Relaxed point defects in PbMg7S8 (F-43m)

Each is one defect in a periodic cell, named by the atoms that it adds and removes. Nearby atoms may have rearranged, and its site needn't be the most stable one. Unless it was free, the lattice is the bulk crystal's, which may come from another functional.

Mg in place of one S atom (Mg29Pb4S31, charge +4), loosely relaxed in r2SCAN:
64
Lattice="0 11.5685 0 -11.5685 0 0 0 0 11.5685" pbc="T T T"
Pb -5.7 5.88 0.195
Pb -11.235 0.344 0.368
S -4.354 1.394 1.389
S -7.637 3.94 1.372
S -1.595 4.412 1.351
S -10.177 7.222 1.383
S -7.154 9.976 1.354
S -1.375 10.199 1.437
S -4.019 7.551 1.553
Mg -9.135 2.442 2.425
Mg -5.794 2.785 2.769
Mg -8.789 5.784 2.768
Mg -2.962 5.841 2.902
Mg -5.727 8.608 2.905
Mg -0.061 8.609 2.861
Mg -2.964 11.509 2.863
Mg -0.753 3.194 3.181
Mg -8.376 10.821 3.181
S -7.631 1.418 3.934
S -10.158 3.946 3.933
S -4.422 4.259 4.237
S -7.31 7.148 4.239
S -1.556 7.281 4.314
S -4.29 10.015 4.317
S -1.602 1.362 4.394
S -10.21 9.972 4.393
Mg -5.828 5.74 5.725
Mg -8.786 2.788 5.775
Mg -2.979 2.907 5.825
Mg -8.661 8.597 5.823
Mg -0.057 11.515 5.807
Pb -5.721 0.159 5.872
Pb -11.409 5.849 5.879
Mg -2.918 8.653 5.858
S -7.311 4.262 7.137
S -10.177 1.394 7.207
S -4.398 7.174 7.173
S -1.463 10.106 7.25
S -1.58 4.293 7.303
S -7.274 10.001 7.296
S -4.048 1.566 7.528
S -9.999 7.532 7.531
Mg -5.737 2.921 8.597
Mg -0.057 2.857 8.616
Mg -8.65 5.837 8.597
Mg -8.712 11.515 8.617
Mg -2.932 5.854 8.658
Mg -5.716 8.646 8.652
Mg -0.071 8.805 8.791
Mg -2.769 11.499 8.787
S -7.157 1.358 9.953
S -4.305 4.318 10.034
S -10.213 4.412 9.951
S -7.256 7.278 10.028
S -1.463 7.257 10.084
S -4.312 10.107 10.085
S -1.356 1.443 10.22
S -10.13 10.223 10.222
Mg -8.402 3.168 10.796
Mg -2.955 2.869 11.514
Mg -0.053 5.824 11.5
Mg -8.704 8.626 11.514
Mg -2.769 8.8 11.46
Mg -5.746 11.516 11.501

Mg in place of one S atom (Mg29Pb4S31, charge -2), loosely relaxed in r2SCAN:
64
Lattice="0 11.5685 0 -11.5685 0 0 0 0 11.5685" pbc="T T T"
Pb -10.623 0.963 0.954
S -4.355 1.43 1.433
S -1.599 4.421 1.414
S -10.138 7.212 1.432
S -7.143 9.965 1.411
S -1.489 10.079 1.404
S -4.19 7.378 1.53
S -7.401 4.168 1.581
Mg -9.019 2.545 2.545
Mg -0.324 2.704 2.711
Mg -8.856 11.241 2.717
Mg -0.061 8.754 2.777
Mg -2.813 11.508 2.777
Mg -5.727 2.883 2.879
Mg -8.683 5.843 2.879
Mg -2.938 5.818 2.888
Mg -5.749 8.63 2.889
S -7.403 1.583 4.166
S -9.986 4.162 4.16
S -1.601 7.38 4.189
S -4.186 9.967 4.189
S -1.606 1.408 4.427
S -4.347 4.345 4.357
S -7.222 7.221 4.358
S -10.164 9.963 4.429
Mg -0.018 11.553 5.747
Pb -5.76 0.01 5.769
Mg -8.688 2.88 5.839
Mg -2.928 2.887 5.833
Pb -11.561 5.807 5.774
Mg -5.783 5.785 5.798
Mg -8.679 8.644 5.832
Mg -2.885 8.683 5.793
S -10.137 1.432 7.21
S -7.223 4.345 7.233
S -4.34 7.229 7.234
S -1.467 10.102 7.213
S -4.178 1.529 7.395
S -1.578 4.207 7.37
S -10.039 7.393 7.395
S -7.358 9.994 7.367
Mg -5.737 2.887 8.647
Mg -8.682 5.832 8.648
Mg -0.06 2.783 8.748
Mg -2.878 5.791 8.684
Mg -5.777 8.691 8.685
Mg -0.018 8.75 8.748
Mg -8.785 11.509 8.748
Mg -2.822 11.549 8.747
S -7.145 1.408 9.97
S -4.166 4.184 9.976
S -10.161 4.422 9.973
S -7.383 7.401 9.976
S -1.499 1.42 10.062
S -1.465 7.217 10.105
S -10.151 10.075 10.067
S -4.353 10.104 10.106
Mg -8.874 2.693 11.241
Mg -2.809 2.775 11.51
Pb -5.786 5.784 11.546
Mg -8.793 8.76 11.509
Mg -0.019 5.749 11.554
Mg -2.825 8.743 11.552
Mg -5.82 11.551 11.555

Mg in place of one S atom (Mg29Pb4S31, charge -4), loosely relaxed in r2SCAN:
64
Lattice="0 11.5685 0 -11.5685 0 0 0 0 11.5685" pbc="T T T"
Mg -5.807 0.112 0.096
Mg -8.454 3.121 0.14
Mg -11.46 5.766 0.101
Mg -2.716 2.736 0.2
Mg -8.826 8.833 0.161
Pb -11.455 0.024 0.385
S -4.526 7.051 1.251
S -1.758 9.83 1.267
S -4.349 1.492 1.546
S -1.37 4.312 1.52
S -10.077 7.231 1.54
S -7.279 10.202 1.501
S -7.099 4.468 1.563
S -9.742 1.853 1.779
Mg -3.091 5.771 2.703
Mg -5.816 8.485 2.694
Mg -0.077 8.709 2.69
Mg -2.873 11.499 2.698
Mg -8.545 0.134 3.036
Mg -5.862 2.965 2.989
Mg -8.606 5.706 2.984
Mg -11.448 3.04 3.05
S -1.672 7.403 3.833
S -4.19 9.903 3.83
S -1.429 1.374 4.207
S -10.203 10.151 4.201
S -7.124 1.452 4.45
S -4.305 4.349 4.396
S -7.224 7.261 4.389
S -10.111 4.448 4.454
Mg -2.732 8.851 5.506
Mg -11.517 0.059 5.749
Mg -2.946 2.742 5.724
Mg -8.694 2.875 5.663
Mg -8.834 8.621 5.704
Mg -5.835 5.734 6.036
Pb -0.826 6.154 6.141
Pb -5.391 10.763 6.154
S -10.095 1.467 7.193
S -7.391 4.183 7.233
S -1.339 10.25 7.211
S -4.277 1.481 7.333
S -10.113 7.287 7.301
S -7.808 10.099 7.332
S -1.449 3.733 7.357
Mg -4.043 7.492 7.58
Mg -2.875 0.042 8.711
Mg -5.761 2.939 8.712
Mg -8.658 5.805 8.689
Mg -11.56 8.679 8.677
Mg -8.786 0.142 8.76
Mg -11.412 2.758 8.79
Mg -2.55 5.368 8.823
Mg -6.175 8.993 8.802
Pb -5.473 6.075 9.712
S -7.776 7.653 10.035
S -3.884 3.772 10.061
S -10.168 10.162 10.101
S -1.357 1.374 10.179
S -7.261 1.507 10.186
S -10.064 4.315 10.189
S -1.263 7.137 10.188
S -4.435 10.309 10.18
Mg -3.2 8.376 11.305

Mg in place of one S atom (Mg29Pb4S31, charge +3, atomic moments summing to 0.4 μB), loosely relaxed in r2SCAN:
64
Lattice="0 11.5685 0 -11.5685 0 0 0 0 11.5685" pbc="T T T"
Pb -5.709 5.872 0.156
Pb -11.272 0.303 0.296
S -4.36 1.401 1.395
S -7.583 3.991 1.433
S -1.583 4.394 1.365
S -10.171 7.213 1.392
S -7.176 9.988 1.365
S -1.425 10.146 1.475
S -4.052 7.517 1.577
Mg -9.134 2.441 2.437
Mg -5.784 2.806 2.795
Mg -8.767 5.791 2.796
Mg -2.948 5.82 2.91
Mg -5.75 8.623 2.91
Mg -0.065 8.614 2.86
Mg -2.957 11.506 2.861
Mg -0.59 3.079 3.074
Mg -8.494 10.983 3.073
S -7.573 1.459 3.993
S -10.114 4.003 3.993
S -4.417 4.276 4.26
S -7.294 7.156 4.261
S -1.567 7.295 4.304
S -4.274 10.001 4.303
S -1.59 1.369 4.385
S -10.203 9.982 4.384
Mg -5.825 5.746 5.738
Mg -8.766 2.809 5.785
Mg -2.959 2.916 5.807
Mg -8.655 8.614 5.806
Mg -0.055 11.517 5.799
Pb -5.71 0.147 5.858
Pb -11.425 5.855 5.862
Mg -2.913 8.657 5.852
S -10.172 1.401 7.206
S -7.297 4.275 7.152
S -4.388 7.183 7.182
S -1.582 4.299 7.298
S -7.271 9.997 7.292
S -1.466 10.106 7.252
S -4.065 1.593 7.509
S -9.979 7.51 7.507
Mg -5.757 2.921 8.616
Mg -0.069 2.863 8.611
Mg -8.651 5.817 8.615
Mg -8.708 11.504 8.61
Mg -2.922 5.85 8.66
Mg -5.721 8.654 8.655
Mg -0.053 8.776 8.768
Mg -2.797 11.518 8.767
S -7.18 1.366 9.972
S -4.29 4.309 10.014
S -10.205 4.393 9.971
S -7.265 7.291 10.008
S -1.43 1.486 10.145
S -1.466 7.256 10.093
S -10.087 10.146 10.146
S -4.315 10.105 10.094
Mg -8.494 3.078 10.957
Mg -2.956 2.87 11.506
Mg -0.053 5.809 11.507
Mg -8.703 8.62 11.505
Mg -2.792 8.778 11.498
Mg -5.762 11.518 11.508

Mg in place of one S atom (Mg29Pb4S31, charge +1, atomic moments summing to 0.4 μB), loosely relaxed in r2SCAN:
64
Lattice="0 11.5685 0 -11.5685 0 0 0 0 11.5685" pbc="T T T"
Pb -5.746 5.824 0.109
Pb -10.975 0.589 0.179
S -4.377 1.408 1.422
S -7.575 3.999 1.445
S -1.538 4.332 1.424
S -10.166 7.196 1.423
S -7.241 10.036 1.424
S -1.416 10.16 1.438
S -4.111 7.464 1.577
Mg -9.144 2.431 2.427
Mg -5.821 2.816 2.817
Mg -8.757 5.753 2.817
Mg -0.1 8.667 2.824
Mg -2.908 11.474 2.825
Mg -0.403 2.782 2.933
Mg -2.936 5.784 2.903
Mg -5.79 8.638 2.903
Mg -8.794 11.17 2.932
S -7.56 1.472 4.043
S -10.1 4.015 4.044
S -4.422 4.282 4.277
S -7.29 7.15 4.277
S -1.606 7.326 4.261
S -4.249 9.969 4.263
S -1.62 1.343 4.424
S -10.23 9.952 4.424
Mg -5.817 5.755 5.747
Pb -5.698 0.138 5.787
Mg -8.759 2.814 5.792
Mg -2.94 2.924 5.799
Pb -11.437 5.875 5.786
Mg -8.648 8.632 5.799
Mg -2.906 8.669 5.845
Mg -0.064 11.508 5.816
S -10.171 1.402 7.226
S -7.28 4.291 7.161
S -4.374 7.198 7.196
S -1.561 4.321 7.271
S -7.25 10.011 7.271
S -1.476 10.097 7.294
S -4.083 1.599 7.481
S -9.972 7.487 7.48
Mg -5.751 2.928 8.632
Mg -0.071 2.889 8.641
Mg -8.643 5.82 8.632
Mg -8.683 11.502 8.639
Mg -2.89 5.852 8.661
Mg -5.72 8.681 8.662
Mg -0.016 8.758 8.797
Mg -2.812 11.555 8.799
S -7.137 1.38 9.96
S -4.251 4.309 9.993
S -10.193 4.437 9.96
S -7.262 7.319 9.995
S -1.515 1.582 10.107
S -1.462 7.247 10.126
S -9.987 10.053 10.102
S -4.327 10.111 10.126
Mg -8.744 2.83 11.064
Mg -2.961 2.881 11.535
Mg -0.045 5.774 11.535
Mg -8.69 8.611 11.536
Mg -5.8 11.528 11.535
Mg -2.792 8.782 11.559

Mg in place of one S atom (Mg29Pb4S31, charge -1, atomic moments summing to 0.4 μB), loosely relaxed in r2SCAN:
64
Lattice="0 11.5685 0 -11.5685 0 0 0 0 11.5685" pbc="T T T"
Mg -2.852 8.714 0.008
Pb -10.797 0.776 1.128
S -4.335 1.427 1.414
S -1.616 4.469 1.38
S -10.141 7.235 1.413
S -7.1 9.953 1.378
S -7.418 4.153 1.525
S -1.545 10.024 1.484
S -4.21 7.358 1.573
Mg -9.03 2.546 2.463
Mg -0.397 2.829 2.718
Mg -8.739 11.177 2.713
Mg -5.739 2.865 2.832
Mg -8.704 5.832 2.832
Mg -0.065 8.714 2.819
Mg -2.855 11.504 2.82
Mg -2.949 5.809 2.928
Mg -5.76 8.621 2.926
S -7.481 1.519 4.04
S -10.051 4.095 4.045
S -7.264 7.19 4.35
S -1.591 7.341 4.268
S -4.23 9.979 4.269
S -1.584 1.416 4.408
S -4.379 4.302 4.351
S -10.152 9.988 4.404
Pb -5.743 0.091 5.794
Mg -8.72 2.85 5.763
Mg -2.918 2.887 5.835
Pb -11.486 5.823 5.796
Mg -5.802 5.766 5.791
Mg -8.68 8.653 5.829
Mg -2.887 8.682 5.847
Mg -0.019 11.549 5.752
S -10.133 1.436 7.182
S -7.262 4.304 7.192
S -4.357 7.21 7.236
S -1.445 10.121 7.233
S -1.558 4.26 7.327
S -7.304 10.013 7.32
S -4.11 1.536 7.463
S -10.028 7.455 7.456
Mg -5.751 2.883 8.647
Mg -8.684 5.816 8.645
Mg -0.058 2.819 8.688
Mg -2.872 5.809 8.681
Mg -5.758 8.698 8.678
Mg -8.748 11.51 8.684
Mg -0.002 8.821 8.8
Mg -2.742 11.562 8.804
S -7.174 1.399 9.988
S -4.157 4.179 9.96
S -10.166 4.393 9.989
S -7.39 7.414 9.955
S -1.367 1.433 10.122
S -1.462 7.249 10.103
S -4.316 10.104 10.103
S -10.135 10.199 10.115
Mg -8.882 2.683 11.245
Mg -2.791 2.785 11.495
Pb -5.777 5.794 11.522
Mg -0.022 5.787 11.531
Mg -8.784 8.778 11.492
Mg -5.779 11.544 11.53

Mg in place of one S atom (Mg29Pb4S31, charge -3, atomic moments summing to 0.3 μB), relaxed in r2SCAN:
64
Lattice="0 11.5685 0 -11.5685 0 0 0 0 11.5685" pbc="T T T"
Mg -5.808 0.099 0.087
Mg -2.739 2.694 0.148
Mg -8.45 3.123 0.136
Mg -11.468 5.766 0.096
Mg -8.871 8.809 0.105
Pb -11.385 0.086 0.337
S -4.448 7.133 1.193
S -1.646 9.943 1.346
S -4.359 1.486 1.534
S -1.365 4.268 1.475
S -10.08 7.22 1.53
S -7.328 10.21 1.451
S -7.073 4.49 1.552
S -9.707 1.893 1.814
Mg -5.867 8.543 2.641
Mg -3.035 5.728 2.654
Mg -0.022 8.718 2.739
Mg -2.863 11.557 2.747
Mg -5.852 2.953 2.974
Mg -8.616 5.71 2.969
Mg -8.519 0.171 3.069
Mg -11.412 3.07 3.087
S -1.691 7.402 3.771
S -4.203 9.893 3.763
S -1.404 1.408 4.227
S -10.172 10.177 4.218
S -4.267 4.341 4.342
S -7.235 7.3 4.331
S -7.098 1.506 4.493
S -10.049 4.47 4.5
Mg -2.814 8.781 5.457
Mg -2.936 2.729 5.725
Mg -8.857 8.625 5.701
Mg -11.502 0.074 5.761
Mg -8.587 2.975 5.757
Mg -5.757 5.821 5.794
Pb -0.925 6.105 6.107
Pb -5.441 10.687 6.116
S -10.051 1.507 7.193
S -10.203 7.269 7.233
S -1.377 10.216 7.15
S -4.284 1.395 7.269
S -7.193 4.375 7.337
S -1.507 3.719 7.415
S -7.819 10.037 7.376
Mg -4.063 7.456 7.642
Mg -8.806 5.819 8.632
Mg -0.059 8.662 8.628
Mg -5.752 2.775 8.656
Mg -2.88 11.551 8.669
Mg -8.812 0.111 8.754
Mg -11.426 2.737 8.785
Mg -6.177 8.941 8.828
Mg -2.599 5.354 8.869
S -3.98 3.731 10.03
S -7.81 7.573 9.996
S -1.387 1.34 10.139
S -10.212 10.119 10.052
S -7.279 1.482 10.175
S -10.079 4.305 10.179
S -1.306 7.152 10.211
S -4.417 10.268 10.197
Pb -5.525 6.028 10.398
Mg -3.02 8.557 11.407

Pb in place of one S atom (Mg28Pb5S31, charge -2), loosely relaxed in r2SCAN:
64
Lattice="0 11.5685 0 -11.5685 0 0 0 0 11.5685" pbc="T T T"
Mg -5.77 0.025 0.02
Mg -2.86 2.964 0.043
Mg -11.547 5.802 0.02
Mg -8.61 8.711 0.045
Mg -2.819 8.755 0.014
Pb -5.79 5.777 0.08
Pb -10.37 1.204 1.211
S -4.311 1.482 1.47
S -7.464 4.107 1.544
S -1.538 4.488 1.475
S -10.091 7.26 1.473
S -7.087 10.036 1.475
S -4.167 7.409 1.605
S -1.651 9.921 1.768
Mg -0.196 2.829 2.814
Mg -8.745 11.377 2.814
Mg -2.852 0.054 2.945
Mg -5.848 2.866 2.868
Mg -8.706 5.722 2.868
Mg -2.923 5.845 2.949
Mg -11.52 8.72 2.946
Mg -5.73 8.651 2.95
S -7.471 1.531 4.092
S -10.038 4.096 4.093
S -4.38 4.333 4.339
S -7.241 7.193 4.34
S -1.566 7.366 4.277
S -4.208 10.01 4.277
S -1.535 1.482 4.477
S -10.091 10.037 4.477
Mg -8.708 2.861 5.709
Mg -11.546 0.027 5.789
Pb -5.783 0.111 5.765
Pb -11.46 5.793 5.756
Mg -5.785 5.788 5.79
Mg -2.861 8.713 5.827
Mg -2.914 2.948 5.852
Mg -8.628 8.656 5.854
S -7.243 4.33 7.185
S -4.326 7.247 7.234
S -1.426 10.147 7.236
S -10.095 1.475 7.255
S -4.151 1.594 7.417
S -1.55 4.3 7.351
S -9.982 7.418 7.421
S -7.278 10.016 7.358
Mg -5.724 2.946 8.646
Mg -8.626 5.848 8.649
Mg -8.615 0.053 8.717
Mg -11.517 2.959 8.712
Mg -2.859 5.842 8.7
Mg -5.732 8.71 8.703
Mg -2.8 0.011 8.765
Mg -11.564 8.772 8.766
S -1.657 1.796 9.913
S -9.78 9.914 9.917
S -7.089 1.482 10.038
S -4.204 4.287 9.989
S -10.091 4.483 10.039
S -7.285 7.365 9.996
S -1.43 7.248 10.144
S -4.325 10.144 10.142
Pb -0.427 11.145 11.118
Mg -8.748 2.825 11.389

Pb in place of one S atom (Mg28Pb5S31, charge -1, atomic moments summing to 0.4 μB), loosely relaxed in r2SCAN:
64
Lattice="0 11.5685 0 -11.5685 0 0 0 0 11.5685" pbc="T T T"
Mg -5.74 0.014 0.007
Mg -2.885 2.98 0.026
Mg -11.557 5.828 0.009
Mg -8.59 8.681 0.028
Pb -5.793 5.773 0.172
Pb -10.5 1.092 1.361
S -1.553 4.514 1.447
S -7.064 10.025 1.444
S -4.312 1.488 1.458
S -10.085 7.259 1.46
S -7.53 4.041 1.569
S -4.115 7.464 1.567
S -1.577 9.993 1.748
Mg -8.62 11.34 2.841
Mg -2.858 0.071 2.94
Mg -5.84 2.86 2.872
Mg -0.256 2.953 2.855
Mg -8.715 5.728 2.872
Mg -2.926 5.879 2.937
Mg -11.502 8.713 2.942
Mg -5.702 8.651 2.937
S -7.454 1.524 4.115
S -10.053 4.112 4.114
S -4.385 4.351 4.312
S -7.226 7.187 4.311
S -1.561 7.393 4.257
S -4.183 10.015 4.256
S -1.531 1.503 4.471
S -10.066 10.051 4.459
Mg -8.71 2.861 5.717
Mg -11.544 0.027 5.781
Pb -5.759 0.088 5.774
Mg -2.94 2.968 5.845
Pb -11.483 5.818 5.769
Mg -5.791 5.784 5.794
Mg -8.61 8.635 5.84
Mg -2.86 8.715 5.828
S -10.099 1.47 7.25
S -7.255 4.317 7.193
S -4.327 7.246 7.225
S -1.415 10.154 7.231
S -1.577 4.318 7.348
S -4.193 1.64 7.433
S -9.931 7.378 7.436
S -7.259 9.987 7.351
Mg -8.603 0.02 8.658
Mg -2.824 0.042 8.716
Mg -11.547 2.969 8.657
Mg -5.782 2.953 8.692
Mg -8.619 5.787 8.696
Mg -2.885 5.854 8.712
Mg -11.53 8.747 8.719
Mg -5.719 8.684 8.714
S -1.657 1.808 9.902
S -9.766 9.913 9.909
S -4.265 4.326 10.025
S -7.243 7.301 10.03
S -7.167 1.455 10.09
S -10.113 4.398 10.096
S -1.41 7.265 10.121
S -4.304 10.16 10.119
Pb -0.447 11.129 11.017
Mg -8.74 2.819 11.439
Mg -2.78 8.791 11.562
